Relaxed structures from a DFT study of Re on Ag's site at the intrinsic stacking fault on (111) in Ag (Fm-3m)

They can include metastable forms and reference structures, such as a clean host or a free molecule. Learned potentials proposed many of the starting structures, and made any amorphous part.

A guest at one site (Ag131Re, net moment 2.5 μB), relaxed in r2SCAN:
132
Lattice="8.7081 -5.0276 0 0 10.0552 0 0 0 26.0866" pbc="T T T"
Ag 5.806 -3.353 2.364
Ag 1.451 -0.838 2.367
Ag 4.352 -0.837 2.365
Ag 7.258 -0.838 2.364
Ag 0 1.676 2.367
Ag 2.902 1.676 2.367
Ag 5.804 1.675 2.364
Ag 1.451 4.187 2.365
Ag 4.353 4.189 2.364
Ag 7.259 4.191 2.365
Ag 0 6.705 2.364
Ag 2.903 6.705 2.364
Ag 7.256 -4.19 4.738
Ag 2.903 -1.677 4.738
Ag 5.806 -1.676 4.733
Ag 1.451 0.838 4.738
Ag 4.355 0.838 4.738
Ag 7.257 0.838 4.734
Ag 0 3.353 4.738
Ag 2.903 3.353 4.738
Ag 5.805 3.351 4.733
Ag 1.451 5.866 4.733
Ag 4.354 5.866 4.734
Ag -0.001 8.378 4.738
Ag 4.355 -2.514 7.105
Ag 7.261 -2.516 7.112
Ag 2.905 -0.001 7.106
Ag 5.806 -0.001 7.105
Ag 1.451 2.516 7.106
Ag 4.35 2.512 7.112
Ag 7.256 2.514 7.105
Ag 0 5.029 7.105
Ag 2.902 5.029 7.105
Ag 5.805 5.027 7.105
Ag 8.706 5.026 7.106
Ag 1.451 7.546 7.112
Ag 5.808 -3.354 9.476
Ag 1.451 -0.823 9.486
Ag 4.362 -0.843 9.471
Ag 7.26 -0.839 9.476
Ag 0.013 1.669 9.486
Ag 2.89 1.669 9.486
Ag 5.803 1.674 9.476
Ag 1.451 4.199 9.471
Ag 4.351 4.189 9.476
Ag 7.249 4.185 9.471
Ag -0.001 6.707 9.476
Ag 2.903 6.707 9.476
Ag 7.28 -4.189 11.847
Ag 2.89 -1.656 11.847
Ag 5.802 -1.674 11.847
Re 1.451 0.838 11.843
Ag 4.331 0.838 11.847
Ag 7.257 0.838 11.847
Ag 0.011 3.331 11.847
Ag 2.891 3.331 11.847
Ag 5.808 3.353 11.847
Ag 1.451 5.862 11.847
Ag 4.354 5.866 11.847
Ag 0.012 8.399 11.847
Ag 5.809 -3.354 14.222
Ag 1.451 -0.819 14.211
Ag 4.362 -0.843 14.227
Ag 7.26 -0.84 14.222
Ag 0.016 1.667 14.211
Ag 2.887 1.667 14.211
Ag 5.802 1.674 14.222
Ag 1.451 4.199 14.227
Ag 4.35 4.187 14.222
Ag 7.248 4.185 14.227
Ag 0 6.708 14.222
Ag 2.902 6.708 14.222
Ag 7.258 -4.186 16.596
Ag 5.803 -1.675 16.594
Ag 8.705 -1.678 16.596
Ag 1.451 0.838 16.601
Ag 4.353 0.842 16.596
Ag 7.257 0.838 16.591
Ag 2.906 3.349 16.596
Ag 5.807 3.353 16.594
Ag 1.451 5.863 16.594
Ag 4.354 5.866 16.591
Ag 0.004 8.378 16.596
Ag 2.899 8.378 16.596
Ag 4.357 -2.515 18.965
Ag 7.256 -2.513 18.968
Ag -0.001 0 18.965
Ag 2.903 0 18.965
Ag 5.808 -0.002 18.965
Ag 1.451 2.515 18.965
Ag 4.355 2.514 18.968
Ag 7.254 2.513 18.965
Ag 0 5.03 18.965
Ag 2.902 5.03 18.965
Ag 5.803 5.026 18.965
Ag 1.451 7.54 18.968
Ag 1.451 -0.838 21.337
Ag 4.353 -0.837 21.335
Ag 7.259 -0.837 21.338
Ag 0 1.676 21.337
Ag 2.903 1.676 21.337
Ag 5.805 1.674 21.338
Ag 8.707 1.677 21.338
Ag 1.451 4.189 21.335
Ag 4.352 4.19 21.338
Ag 7.258 4.19 21.335
Ag 2.904 6.705 21.338
Ag 5.806 6.702 21.338
Ag 7.258 -4.19 23.71
Ag 2.903 -1.675 23.71
Ag 5.806 -1.676 23.706
Ag 1.451 0.838 23.706
Ag 4.353 0.837 23.71
Ag 7.257 0.838 23.711
Ag 0.001 3.351 23.71
Ag 2.902 3.351 23.71
Ag 5.805 3.352 23.706
Ag 1.451 5.866 23.706
Ag 4.354 5.866 23.711
Ag 0 8.381 23.71
Ag 4.355 -2.513 26.08
Ag 7.258 -2.514 26.08
Ag 0.001 0.001 26.08
Ag 2.901 0.001 26.08
Ag 5.805 -0.001 26.08
Ag 1.451 2.512 26.08
Ag 4.353 2.513 26.08
Ag 7.256 2.515 26.08
Ag 0.001 5.028 26.08
Ag 2.902 5.028 26.08
Ag 5.806 5.026 26.08
Ag 1.451 7.542 26.08

A guest at one site (Ag131Re, net moment 2.4 μB), relaxed in r2SCAN:
132
Lattice="8.7081 -5.0276 0 0 10.0552 0 0 0 26.0866" pbc="T T T"
Ag 2.903 0 -0.001
Ag 1.452 2.514 -0.001
Ag 4.354 2.514 -0.001
Ag 5.805 -3.352 2.363
Ag 1.451 -0.838 2.37
Ag 4.354 -0.838 2.37
Ag 7.258 -0.838 2.363
Ag 0 1.676 2.37
Ag 2.903 1.676 2.371
Ag 5.806 1.676 2.37
Ag 1.451 4.19 2.37
Ag 4.354 4.19 2.37
Ag 7.256 4.189 2.363
Ag 0 6.703 2.363
Ag 2.903 6.705 2.363
Ag 2.903 -1.671 4.744
Ag 5.807 -1.677 4.734
Ag 1.45 0.837 4.741
Ag 4.355 0.837 4.741
Ag 7.258 0.837 4.734
Ag 0.005 3.349 4.744
Ag 5.801 3.349 4.744
Ag 2.903 3.353 4.741
Ag 8.707 3.351 4.734
Ag 1.451 5.867 4.734
Ag 4.354 5.867 4.734
Ag 7.255 5.865 4.734
Ag 4.357 -2.509 7.106
Ag 7.26 -2.518 7.106
Ag 2.903 0.014 7.124
Ag 5.817 -0.007 7.098
Ag 1.463 2.507 7.124
Ag 4.342 2.507 7.124
Ag 7.254 2.509 7.106
Ag 0.006 5.027 7.106
Ag 2.903 5.041 7.098
Ag 5.8 5.027 7.106
Ag 8.696 5.021 7.098
Ag 1.449 7.546 7.106
Ag 5.805 -3.352 9.473
Ag 1.462 -0.819 9.473
Ag 4.343 -0.819 9.473
Ag 7.257 -0.838 9.472
Ag 0.022 1.676 9.473
Re 2.903 1.676 9.47
Ag 5.783 1.676 9.473
Ag 1.463 4.171 9.473
Ag 4.343 4.171 9.473
Ag 7.257 4.19 9.472
Ag 0 6.703 9.473
Ag 2.903 6.704 9.472
Ag 7.261 -4.186 11.843
Ag 5.8 -1.674 11.843
Ag 1.466 0.846 11.826
Ag 4.339 0.846 11.826
Ag 7.253 0.842 11.843
Ag 2.903 3.335 11.826
Ag 1.45 5.86 11.843
Ag 4.355 5.86 11.843
Ag 0.005 8.381 11.843
Ag 8.696 -1.669 11.851
Ag 5.817 3.359 11.851
Ag 2.903 8.366 11.851
Ag 5.805 -3.352 14.219
Ag 1.45 -0.835 14.22
Ag 4.356 -0.835 14.22
Ag 7.256 -0.838 14.219
Ag 0.002 1.673 14.22
Ag 2.903 1.676 14.219
Ag 5.804 1.673 14.22
Ag 1.455 4.19 14.22
Ag 4.351 4.19 14.22
Ag 7.257 4.19 14.219
Ag 0 6.703 14.219
Ag 2.903 6.703 14.219
Ag 5.807 -1.677 16.597
Ag 8.706 -1.675 16.593
Ag 1.452 0.838 16.593
Ag 4.354 0.838 16.593
Ag 7.259 0.837 16.597
Ag 2.903 3.351 16.593
Ag 5.807 3.353 16.593
Ag 8.706 3.351 16.597
Ag 1.451 5.868 16.597
Ag 4.354 5.868 16.597
Ag 7.255 5.865 16.597
Ag 2.903 8.377 16.593
Ag 4.355 -2.512 18.969
Ag 7.258 -2.515 18.969
Ag 0.001 0.001 18.965
Ag 2.903 -0.001 18.963
Ag 5.804 0.001 18.965
Ag 1.451 2.514 18.963
Ag 4.354 2.514 18.963
Ag 7.256 2.512 18.969
Ag 0.002 5.027 18.969
Ag 2.903 5.026 18.965
Ag 5.804 5.027 18.969
Ag 1.451 7.543 18.969
Ag 5.805 -3.352 21.342
Ag 1.452 -0.836 21.339
Ag 4.354 -0.836 21.339
Ag 7.256 -0.838 21.336
Ag 0.002 1.675 21.339
Ag 2.903 1.676 21.334
Ag 5.804 1.675 21.339
Ag 1.453 4.189 21.339
Ag 4.353 4.189 21.339
Ag 7.257 4.19 21.336
Ag 0 6.703 21.342
Ag 2.903 6.703 21.336
Ag 2.903 -1.675 23.709
Ag 5.806 -1.674 23.71
Ag 1.453 0.839 23.711
Ag 4.352 0.839 23.711
Ag 7.256 0.836 23.71
Ag 2.903 3.349 23.711
Ag 0.001 3.351 23.709
Ag 5.805 3.351 23.709
Ag 8.707 3.353 23.71
Ag 1.453 5.866 23.71
Ag 4.352 5.866 23.71
Ag 7.257 5.864 23.71
Ag 4.354 -2.512 26.08
Ag 7.258 -2.515 26.08
Ag 0.002 0.001 26.082
Ag 5.804 0.001 26.082
Ag 7.255 2.513 26.08
Ag 0.002 5.027 26.08
Ag 2.903 5.026 26.082
Ag 5.804 5.027 26.08
Ag 1.451 7.543 26.08

A guest at one site (Ag131Re, net moment 2.4 μB), relaxed in r2SCAN:
132
Lattice="8.7081 -5.0276 0 0 10.0552 0 0 0 26.0866" pbc="T T T"
Ag 7.257 -2.514 0
Ag 0 0 0.002
Ag 2.903 0 0
Ag 1.451 2.514 0
Ag 7.257 2.514 0
Ag 5.805 5.027 0
Ag 1.452 7.541 0
Ag 5.81 -3.354 2.375
Ag 1.452 -0.839 2.372
Ag 4.356 -0.839 2.364
Ag 7.257 -0.836 2.364
Ag 0 1.677 2.372
Ag 2.898 1.673 2.375
Ag 5.804 1.675 2.364
Ag 1.451 4.192 2.364
Ag 4.352 4.189 2.364
Ag 7.256 4.189 2.372
Ag 0 6.709 2.375
Ag 2.904 6.703 2.364
Ag 2.915 -1.683 4.728
Ag 5.811 -1.676 4.736
Ag 4.351 0.833 4.736
Ag 7.254 0.843 4.736
Ag 5.793 3.345 4.728
Ag 0 3.366 4.728
Ag 2.897 3.352 4.736
Ag 1.454 5.87 4.736
Ag 4.357 5.861 4.736
Ag 7.269 -4.197 4.755
Ag 1.439 0.831 4.755
Ag 0 8.393 4.755
Ag 4.354 -2.514 7.103
Ag 7.268 -2.533 7.103
Re 0 0 7.103
Ag 2.881 0 7.103
Ag 5.805 0 7.103
Ag 1.44 2.495 7.103
Ag 4.354 2.514 7.103
Ag 7.268 2.533 7.103
Ag 0 5.028 7.103
Ag 2.903 5.028 7.103
Ag 5.827 5.028 7.103
Ag 1.44 7.561 7.103
Ag 5.794 -3.345 9.477
Ag 1.439 -0.831 9.451
Ag 4.351 -0.833 9.469
Ag 7.254 -0.843 9.469
Ag 0 1.662 9.451
Ag 2.914 1.683 9.477
Ag 5.811 1.676 9.469
Ag 1.454 4.185 9.469
Ag 4.357 4.194 9.469
Ag 7.269 4.197 9.451
Ag 0 6.69 9.477
Ag 2.897 6.704 9.469
Ag 7.256 -4.189 11.838
Ag 2.898 -1.673 11.834
Ag 5.804 -1.676 11.845
Ag 1.452 0.838 11.838
Ag 4.355 0.839 11.845
Ag 7.257 0.837 11.845
Ag 0 3.346 11.834
Ag 2.904 3.352 11.845
Ag 5.81 3.355 11.834
Ag 1.451 5.864 11.845
Ag 4.353 5.867 11.845
Ag 0 8.379 11.838
Ag 5.804 -3.351 14.223
Ag 1.451 -0.838 14.217
Ag 4.355 -0.839 14.222
Ag 7.258 -0.836 14.222
Ag 0 1.675 14.217
Ag 2.904 1.677 14.223
Ag 5.804 1.676 14.222
Ag 1.45 4.191 14.222
Ag 4.353 4.188 14.222
Ag 7.257 4.19 14.217
Ag 0 6.702 14.223
Ag 2.904 6.704 14.222
Ag 7.257 -4.19 16.593
Ag 2.901 -1.675 16.594
Ag 5.807 -1.676 16.599
Ag 1.451 0.838 16.593
Ag 4.353 0.836 16.599
Ag 7.256 0.84 16.599
Ag 0 3.35 16.594
Ag 2.901 3.352 16.599
Ag 5.807 3.353 16.594
Ag 1.452 5.867 16.599
Ag 4.355 5.864 16.599
Ag 0 8.379 16.593
Ag 4.354 -2.514 18.966
Ag 7.258 -2.515 18.969
Ag 0 0 18.964
Ag 2.901 -0.001 18.969
Ag 5.805 0 18.972
Ag 1.45 2.513 18.969
Ag 4.354 2.514 18.966
Ag 7.257 2.515 18.969
Ag 0 5.027 18.966
Ag 2.903 5.028 18.972
Ag 5.807 5.027 18.969
Ag 1.451 7.543 18.969
Ag 5.806 -3.352 21.339
Ag 1.449 -0.837 21.341
Ag 4.353 -0.84 21.34
Ag 7.259 -0.838 21.34
Ag 0 1.674 21.341
Ag 2.902 1.675 21.339
Ag 5.804 1.677 21.34
Ag 1.449 4.19 21.34
Ag 4.355 4.188 21.34
Ag 7.259 4.191 21.341
Ag 0 6.704 21.339
Ag 2.904 6.705 21.34
Ag 7.257 -4.19 23.716
Ag 2.901 -1.675 23.712
Ag 5.807 -1.676 23.71
Ag 1.451 0.838 23.716
Ag 4.353 0.837 23.71
Ag 7.256 0.84 23.71
Ag 0 3.35 23.712
Ag 2.901 3.351 23.71
Ag 5.807 3.353 23.712
Ag 1.452 5.867 23.71
Ag 4.355 5.864 23.71
Ag 0 8.38 23.716
Ag 4.355 -2.514 26.08
Ag 5.805 0 26.079
Ag 4.353 2.513 26.08
Ag 0 5.029 26.08
Ag 2.903 5.028 26.079

A guest at one site (Ag131Re, net moment 2.3 μB), relaxed in r2SCAN:
132
Lattice="8.7081 -5.0276 0 0 10.0552 0 0 0 26.0866" pbc="T T T"
Ag 2.903 0.014 0.015
Ag 1.464 2.507 0.015
Ag 4.342 2.507 0.015
Ag 5.805 -3.352 2.363
Ag 1.462 -0.819 2.363
Ag 4.343 -0.819 2.363
Ag 7.257 -0.838 2.363
Ag 0.022 1.676 2.363
Re 2.903 1.676 2.363
Ag 5.783 1.676 2.363
Ag 1.462 4.171 2.363
Ag 4.343 4.171 2.363
Ag 7.257 4.19 2.363
Ag 0 6.703 2.363
Ag 2.903 6.703 2.363
Ag 7.26 -4.185 4.729
Ag 5.8 -1.676 4.729
Ag 8.696 -1.669 4.737
Ag 1.464 0.845 4.71
Ag 4.342 0.845 4.71
Ag 7.254 0.843 4.729
Ag 2.903 3.338 4.71
Ag 5.817 3.359 4.737
Ag 1.449 5.861 4.729
Ag 4.357 5.861 4.729
Ag 0.006 8.38 4.729
Ag 2.903 8.365 4.737
Ag 7.255 -2.513 7.101
Ag 0.005 0.003 7.091
Ag 2.903 -0.001 7.093
Ag 5.801 0.003 7.091
Ag 8.707 0.001 7.101
Ag 1.45 2.514 7.093
Ag 4.355 2.514 7.093
Ag 7.258 2.515 7.101
Ag 2.903 5.022 7.091
Ag 5.807 5.029 7.101
Ag 1.451 7.54 7.101
Ag 4.354 7.54 7.101
Ag 5.805 -3.352 9.472
Ag 1.451 -0.838 9.465
Ag 4.354 -0.838 9.465
Ag 7.256 -0.837 9.472
Ag 0 1.676 9.465
Ag 2.903 1.676 9.464
Ag 5.805 1.676 9.465
Ag 1.451 4.19 9.465
Ag 4.354 4.19 9.465
Ag 7.258 4.19 9.472
Ag 0 6.703 9.472
Ag 2.903 6.702 9.472
Ag 7.258 -4.188 11.845
Ag 2.903 -1.674 11.843
Ag 5.804 -1.675 11.845
Ag 1.452 0.838 11.841
Ag 4.354 0.838 11.841
Ag 7.256 0.839 11.845
Ag 0.002 3.351 11.843
Ag 2.903 3.351 11.841
Ag 5.804 3.351 11.843
Ag 1.451 5.864 11.845
Ag 4.355 5.864 11.845
Ag 0.002 8.38 11.845
Ag 5.805 -3.352 14.228
Ag 1.452 -0.836 14.225
Ag 4.354 -0.836 14.225
Ag 7.257 -0.838 14.221
Ag 0.002 1.675 14.225
Ag 2.903 1.676 14.221
Ag 5.804 1.675 14.225
Ag 1.453 4.189 14.225
Ag 4.353 4.189 14.225
Ag 7.256 4.189 14.221
Ag 0 6.703 14.228
Ag 2.903 6.704 14.221
Ag 2.903 -1.675 16.599
Ag 5.807 -1.674 16.6
Ag 1.453 0.839 16.601
Ag 4.352 0.839 16.601
Ag 7.256 0.836 16.6
Ag 2.903 3.349 16.601
Ag 0.001 3.351 16.599
Ag 5.804 3.351 16.599
Ag 8.707 3.353 16.6
Ag 1.453 5.866 16.6
Ag 4.352 5.866 16.6
Ag 7.257 5.864 16.6
Ag 4.354 -2.512 18.97
Ag 7.258 -2.515 18.97
Ag 0.002 0.001 18.972
Ag 2.903 0 18.976
Ag 5.804 0.001 18.972
Ag 1.452 2.514 18.976
Ag 4.354 2.514 18.976
Ag 7.255 2.513 18.97
Ag 0.002 5.027 18.97
Ag 2.903 5.026 18.972
Ag 5.804 5.027 18.97
Ag 1.451 7.543 18.97
Ag 5.805 -3.352 21.339
Ag 1.451 -0.838 21.347
Ag 4.354 -0.838 21.347
Ag 7.258 -0.839 21.34
Ag 0 1.676 21.347
Ag 2.903 1.676 21.348
Ag 5.806 1.676 21.347
Ag 1.451 4.19 21.347
Ag 4.354 4.19 21.347
Ag 7.256 4.189 21.34
Ag 0 6.703 21.339
Ag 2.903 6.705 21.34
Ag 2.903 -1.67 23.721
Ag 5.807 -1.677 23.711
Ag 1.45 0.837 23.719
Ag 4.355 0.837 23.719
Ag 7.258 0.837 23.711
Ag 0.005 3.349 23.721
Ag 5.801 3.349 23.721
Ag 2.903 3.353 23.719
Ag 8.706 3.351 23.711
Ag 1.451 5.867 23.711
Ag 4.354 5.867 23.711
Ag 7.255 5.865 23.711
Ag 4.357 -2.509 26.083
Ag 7.26 -2.519 26.083
Ag 5.817 -0.007 26.075
Ag 7.254 2.509 26.083
Ag 0.006 5.027 26.083
Ag 2.903 5.042 26.075
Ag 5.8 5.027 26.083
Ag 8.696 5.021 26.075
Ag 1.449 7.546 26.083

A guest at one site (Ag131Re, net moment 2.3 μB), relaxed in r2SCAN:
132
Lattice="8.7081 -5.0276 0 0 10.0552 0 0 0 26.0866" pbc="T T T"
Ag 1.439 -0.831 2.34
Ag 0 1.662 2.34
Ag 7.269 4.197 2.34
Ag 5.793 -3.345 2.367
Ag 4.351 -0.833 2.359
Ag 7.254 -0.843 2.359
Ag 2.915 1.683 2.367
Ag 5.811 1.676 2.359
Ag 1.454 4.185 2.359
Ag 4.357 4.194 2.359
Ag 0 6.69 2.367
Ag 2.897 6.704 2.359
Ag 7.256 -4.189 4.723
Ag 2.898 -1.673 4.721
Ag 5.804 -1.675 4.731
Ag 1.452 0.839 4.723
Ag 4.356 0.839 4.731
Ag 7.257 0.836 4.731
Ag 0 3.346 4.721
Ag 2.904 3.353 4.731
Ag 5.81 3.355 4.721
Ag 1.451 5.864 4.731
Ag 4.352 5.866 4.731
Ag 0 8.378 4.723
Ag 4.353 -2.513 7.102
Ag 7.257 -2.514 7.095
Ag 0 0 7.094
Ag 2.903 0 7.095
Ag 5.805 0 7.102
Ag 1.452 2.514 7.095
Ag 4.355 2.514 7.102
Ag 7.257 2.514 7.095
Ag 0 5.026 7.102
Ag 2.903 5.028 7.102
Ag 5.805 5.028 7.095
Ag 1.451 7.541 7.095
Ag 5.807 -3.353 9.47
Ag 1.451 -0.838 9.466
Ag 4.353 -0.837 9.471
Ag 7.256 -0.84 9.471
Ag 0 1.675 9.466
Ag 2.901 1.675 9.47
Ag 5.807 1.676 9.471
Ag 1.452 4.188 9.471
Ag 4.355 4.191 9.471
Ag 7.257 4.19 9.466
Ag 0 6.705 9.47
Ag 2.901 6.704 9.471
Ag 7.258 -4.191 11.846
Ag 2.902 -1.675 11.845
Ag 5.805 -1.677 11.846
Ag 1.45 0.837 11.846
Ag 4.353 0.839 11.846
Ag 7.258 0.838 11.846
Ag 0 3.35 11.845
Ag 2.904 3.351 11.846
Ag 5.806 3.352 11.845
Ag 1.45 5.865 11.846
Ag 4.355 5.867 11.846
Ag 0 8.381 11.846
Ag 5.806 -3.352 14.227
Ag 1.45 -0.837 14.226
Ag 4.353 -0.839 14.226
Ag 7.258 -0.838 14.226
Ag 0 1.674 14.226
Ag 2.902 1.675 14.227
Ag 5.805 1.677 14.226
Ag 1.45 4.19 14.226
Ag 4.355 4.188 14.226
Ag 7.258 4.191 14.226
Ag 0 6.705 14.227
Ag 2.904 6.705 14.226
Ag 7.257 -4.19 16.606
Ag 2.901 -1.675 16.602
Ag 5.807 -1.676 16.601
Ag 1.451 0.838 16.606
Ag 4.353 0.837 16.601
Ag 7.256 0.84 16.601
Ag 0 3.35 16.602
Ag 2.901 3.351 16.601
Ag 5.807 3.353 16.602
Ag 1.452 5.867 16.601
Ag 4.355 5.864 16.601
Ag 0 8.38 16.606
Ag 4.355 -2.514 18.97
Ag 7.257 -2.514 18.977
Ag 0 0 18.978
Ag 2.903 0 18.977
Ag 5.805 0 18.97
Ag 1.451 2.514 18.977
Ag 4.353 2.513 18.97
Ag 7.257 2.514 18.977
Ag 0 5.029 18.97
Ag 2.903 5.028 18.97
Ag 5.805 5.027 18.977
Ag 1.452 7.541 18.977
Ag 1.452 -0.839 21.349
Ag 4.356 -0.839 21.341
Ag 7.257 -0.836 21.341
Ag 0 1.677 21.349
Ag 5.804 1.675 21.341
Ag 1.451 4.192 21.341
Ag 4.352 4.189 21.341
Ag 7.256 4.189 21.349
Ag 2.904 6.703 21.341
Ag 5.81 -3.355 21.351
Ag 2.898 1.673 21.351
Ag 0 6.709 21.351
Ag 7.269 -4.197 23.732
Ag 2.915 -1.683 23.705
Ag 5.811 -1.676 23.713
Ag 1.439 0.831 23.732
Ag 4.351 0.833 23.713
Ag 7.254 0.843 23.713
Ag 5.793 3.345 23.705
Ag 0 3.366 23.705
Ag 2.897 3.352 23.713
Ag 1.454 5.87 23.713
Ag 4.357 5.861 23.713
Ag 0 8.394 23.732
Ag 4.354 -2.514 26.079
Ag 7.268 -2.533 26.079
Re 0 0 26.079
Ag 2.881 0 26.079
Ag 5.805 0 26.079
Ag 1.44 2.495 26.079
Ag 4.354 2.514 26.079
Ag 7.268 2.533 26.079
Ag 0 5.028 26.079
Ag 2.903 5.028 26.079
Ag 5.827 5.028 26.079
Ag 1.44 7.56 26.079
